RbLi2OCl (P4/mmm)

This crystal was derived from RbK2OCl (P4/mbm; itself a constructed crystal) by replacing K by Li.

Method
We optimised the atoms and lattice with plane-wave HSE06 in VASP, keeping the symmetry. We then ran the hybrid RS-DDH (VASP) on the result. For comparison we relaxed it with r2SCAN (VASP) and the machine-learned potential MACE-MPA-0+D3(BJ).

Computing times, on virtual CPUs of a shared Intel Xeon server
Method | k-points | One run
HSE06 (VASP) | 3×3×4 | 5.8 min on 8 CPUs
r2SCAN (VASP) | 4×4×6 | 3.5 min on 1 CPU
RS-DDH (VASP) | 3×3×3 | 2.1 min on 4 CPUs
MACE-MPA-0+D3(BJ) | n/a | under 1 s on 1 CPU
One run is the wall time to compute the 10-atom cell from scratch, at fixed geometry with those k-points, plus any analysis of its bands, orbitals and charges, which differs between methods. One run of RS-DDH (VASP) leaves out the run for its permittivity. Semilocal runs correct the energies, forces and stresses of HSE06 (VASP) for a coarse k-mesh, and a single run's time leaves them out.

The cell's proportions changed by 24% as it relaxed. A machine-learned potential finds that this structure, once disturbed, distorts and gains at least 132 meV per atom. Optical values are for the mean permittivity over polarisations, from direct transitions, broadened by 0.1 eV or more, and lack excitons, local fields and phonons. They have a k-mesh of their own (6×6×10), which can leave them a few per cent off. For RS-DDH they come from the transitions of r2SCAN, all moved by the difference between the direct gaps, which can jump by a few tenths of an eV where that gap changes its k-point or its bands. For HSE06 they come from its own bands, often on a coarser mesh. The onset of absorption is not the band gap. In tests on known crystals, it was typically 23% too low in PBEsol and 8% too low in r2SCAN, but 9% too high with the hybrid HSE06. In tests on transparent crystals, the index at 589 nm was typically 11% too high in PBEsol and 6% too high in r2SCAN, and 3 or 4% off with the hybrid HSE06. RS-DDH is a range-separated dielectric-dependent hybrid on PBE, with a quarter of exact exchange within the Thomas-Fermi range and a share 1/ε∞ beyond it. By the cell's electronic permittivity in PBEsol, 1/ε∞ is 33.7%. The HSE06 k-mesh is coarse, which can put its gap about 0.05 eV off.

Structure
The crystal is tetragonal, P4/mmm (No. 123), with a = 4.163 Å, c = 5.796 Å. Its sites are O 1b (0, 0, 1/2); Cl 1c (1/2, 1/2, 0); Li 2e (0, 1/2, 1/2); Rb 1a (0, 0, 0). Rb has 4 Cl at 2.94 and 2 O at 2.90 Å.

Stability
At 0 K, PBEsol in the program VASP finds it unstable, with imaginary vibration at the zone centre (down to 139i cm⁻¹).

Properties
Property | HSE06 | r2SCAN | MACE-MPA-0+D3(BJ) | RS-DDH
Band gap (eV) | 3.53 | 2.64 | n/a | 4.85
Formation energy (eV/atom) | −1.534 | −1.668 | −1.637 | n/a
Volume per atom (Å³) | 20.09 | 19.90 | 19.78 | n/a
Onset of strong absorption (10 per μm), in eV | 5.17 | 4.35 | n/a | 6.33
Reflectance at 589 nm (%) | 6.0 | 7.3 | n/a | 5.2
Refractive index at 589 nm | 1.65 | 1.74 | n/a | 1.59

In HSE06 the valence edge is mainly O p; the conduction edge is mainly Li s, O s and Cl s. LDA in the program Quantum ESPRESSO disagrees on the volume per atom, giving 18.36 Å³.